Relaxed structures: Fm-3m KI(110) on P63/mmc K3As(0001)

4 cells of KI(110) on 5 of K3As(0001), with [1-10] along [1-100]; the film is strained by +2.6% and +0.5% in the plane and −0.6% along its normal. The learned potential PET-MAD placed the film on the substrate, for up to three pairs of terminations. DFT then relaxed up to 6 Å on each side of the interface, with the rest of the substrate held and the rest of the film rigid, and the same atoms of each slab alone.

The interface (25 As, 32 I and 107 K atoms), relaxed in r2SCAN+rVV10:
164
Lattice="0 9.9675 0 -14.3869 -4.9838 0 0 0 57.6" pbc="T T F"
K -14.38 -1.656 7.256
K -8.626 -1.656 7.256
K -11.503 3.327 7.256
K -5.748 3.327 7.256
K -2.871 8.311 7.256
K -14.381 -4.983 9.014
As -11.516 -3.329 9.008
K -11.503 0.001 9.014
K -5.749 0.001 9.014
As -8.638 1.655 9.008
As -2.884 1.655 9.008
K -8.626 4.985 9.014
K -2.871 4.985 9.014
As -5.761 6.639 9.008
As -0.006 6.639 9.008
K -8.633 -1.662 10.754
K -11.511 3.322 10.754
K -5.756 3.322 10.754
K -0.001 3.322 10.754
K -2.879 8.306 10.754
K -11.509 -3.322 12.438
K -8.632 1.661 12.438
K -2.877 1.661 12.438
K -5.755 6.645 12.438
K 0 6.645 12.438
As -8.632 -1.661 14.147
K -11.509 0 14.147
K -5.755 0 14.147
K 0 0 14.147
As -11.509 3.323 14.147
As -5.755 3.323 14.147
As 0 3.322 14.147
K -8.632 4.984 14.147
K -2.877 4.984 14.147
As -2.877 8.306 14.147
K -11.509 -3.322 15.857
K -8.632 1.661 15.857
K -2.877 1.661 15.857
K -5.755 6.645 15.857
K 0 6.645 15.857
K -8.632 -1.661 17.523
K -11.509 3.323 17.523
K -5.755 3.323 17.523
K 0 3.322 17.523
K -2.877 8.306 17.523
As -11.509 -3.322 19.232
K -11.509 0 19.232
K -5.755 0 19.232
K 0 0 19.232
As -8.632 1.661 19.232
As -2.877 1.661 19.232
K -8.632 4.984 19.232
K -2.877 4.984 19.232
As -5.755 6.645 19.232
As 0 6.645 19.232
K -8.632 -1.661 20.942
K -11.509 3.323 20.942
K -5.755 3.323 20.942
K 0 3.322 20.942
K -2.877 8.306 20.942
K -11.509 -3.322 22.608
K -8.632 1.661 22.608
K -2.877 1.661 22.608
K -5.755 6.645 22.608
K 0 6.645 22.608
As -8.632 -1.661 24.317
K -11.509 0 24.317
K -5.755 0 24.317
K 0 0 24.317
As -11.509 3.323 24.317
As -5.755 3.323 24.317
As 0 3.322 24.317
K -8.632 4.984 24.317
K -2.877 4.984 24.317
As -2.877 8.306 24.317
K -11.509 -3.322 26.026
K -8.632 1.661 26.026
K -2.877 1.661 26.026
K -5.755 6.645 26.026
K 0 6.645 26.026
K -14.352 -1.691 27.652
K -8.717 -1.639 27.651
K -11.547 3.295 27.652
K -2.793 8.331 27.651
K -5.757 3.399 27.963
K -5.758 0.111 29.012
As -8.67 1.659 29.263
As -2.845 1.661 29.262
As -11.532 -3.371 29.448
As -14.37 1.614 29.448
K -8.524 5.018 29.482
K -2.992 5.02 29.478
As -5.758 6.843 29.458
K -11.511 -0.057 29.614
K -0.006 9.911 29.616
K -11.124 3.297 30.991
K -0.395 3.3 30.993
K -8.588 -1.677 31.051
K -2.932 8.29 31.053
K -7.702 2.021 32.294
K -3.821 2.028 32.288
K -12.045 -3.256 32.739
K -13.863 1.73 32.739
K -5.761 5.938 32.707
I -10.507 0.319 33.285
I -1.019 0.321 33.286
I -9.06 5.224 33.277
I -2.462 5.226 33.276
I -5.761 2.925 35.289
I -5.761 -1.759 35.365
K -9.331 -2.013 35.687
K -9.539 2.883 35.75
K -1.986 2.883 35.749
K -2.193 7.954 35.687
I -12.925 -2.011 35.791
I -12.986 2.973 35.791
K -12.956 0.461 38.101
I -9.359 0.461 38.101
K -5.763 0.461 38.101
I -2.166 0.461 38.101
K -12.956 5.444 38.101
I -9.359 5.444 38.101
K -5.763 5.444 38.101
I -2.166 5.444 38.101
I -12.956 -2.031 40.567
K -9.359 -2.031 40.567
I -12.956 2.953 40.567
K -9.359 2.953 40.567
I -5.763 2.953 40.567
K -2.166 2.953 40.567
I -5.763 7.936 40.567
K -2.166 7.936 40.567
K -12.956 0.461 43.032
I -9.359 0.461 43.032
K -5.763 0.461 43.032
I -2.166 0.461 43.032
K -12.956 5.444 43.032
I -9.359 5.444 43.032
K -5.763 5.444 43.032
I -2.166 5.444 43.032
I -12.956 -2.031 45.498
K -9.359 -2.031 45.498
I -12.956 2.953 45.498
K -9.359 2.953 45.498
I -5.763 2.953 45.498
K -2.166 2.953 45.498
I -5.763 7.936 45.498
K -2.166 7.936 45.498
K -12.95 0.463 48.006
I -9.358 0.461 47.962
K -5.756 0.463 48.006
I -2.164 0.461 47.962
K -12.95 5.447 48.006
I -9.358 5.445 47.962
K -5.756 5.447 48.006
I -2.164 5.445 47.962
K -9.358 -2.033 50.29
K -9.358 2.951 50.29
K -2.164 2.951 50.29
K -2.164 7.935 50.29
I -12.958 -2.025 50.398
I -12.958 2.959 50.398
I -5.765 2.959 50.398
I -5.765 7.943 50.398

The strained slab of Fm-3m KI(110) alone (32 I and 32 K atoms), relaxed in r2SCAN+rVV10:
64
Lattice="0 9.9675 0 -14.3869 -4.9838 0 0 0 30.24" pbc="T T F"
I -9.355 0.483 6.519
I -2.16 0.476 6.521
I -9.355 5.464 6.519
I -2.157 5.462 6.523
K -12.946 0.477 6.627
K -5.743 0.477 6.626
K -12.939 5.458 6.63
K -5.746 5.459 6.627
K -9.353 -2.011 8.909
K -9.349 2.97 8.915
K -2.151 2.965 8.914
K -2.153 7.949 8.917
I -12.952 -2.016 8.963
I -12.948 2.97 8.964
I -5.754 2.97 8.961
I -5.755 7.953 8.961
K -12.949 0.477 11.424
I -9.352 0.477 11.424
K -5.755 0.477 11.424
I -2.159 0.477 11.424
K -12.949 5.461 11.424
I -9.352 5.461 11.424
K -5.755 5.461 11.424
I -2.159 5.461 11.424
I -12.949 -2.015 13.89
K -9.352 -2.015 13.89
I -12.949 2.969 13.89
K -9.352 2.969 13.89
I -5.755 2.969 13.89
K -2.159 2.969 13.89
I -5.755 7.953 13.89
K -2.159 7.953 13.89
K -12.949 0.477 16.356
I -9.352 0.477 16.356
K -5.755 0.477 16.356
I -2.159 0.477 16.356
K -12.949 5.461 16.356
I -9.352 5.461 16.356
K -5.755 5.461 16.356
I -2.159 5.461 16.356
I -12.949 -2.015 18.821
K -9.352 -2.015 18.821
I -12.949 2.969 18.821
K -9.352 2.969 18.821
I -5.755 2.969 18.821
K -2.159 2.969 18.821
I -5.755 7.953 18.821
K -2.159 7.953 18.821
K -12.943 0.479 21.329
I -9.351 0.478 21.285
K -5.749 0.479 21.329
I -2.157 0.478 21.285
K -12.943 5.463 21.329
I -9.351 5.462 21.285
K -5.749 5.463 21.329
I -2.157 5.462 21.285
K -9.351 -2.016 23.613
K -9.351 2.967 23.613
K -2.157 2.967 23.613
K -2.157 7.951 23.613
I -12.951 -2.009 23.721
I -12.951 2.975 23.721
I -5.758 2.975 23.721
I -5.758 7.959 23.721
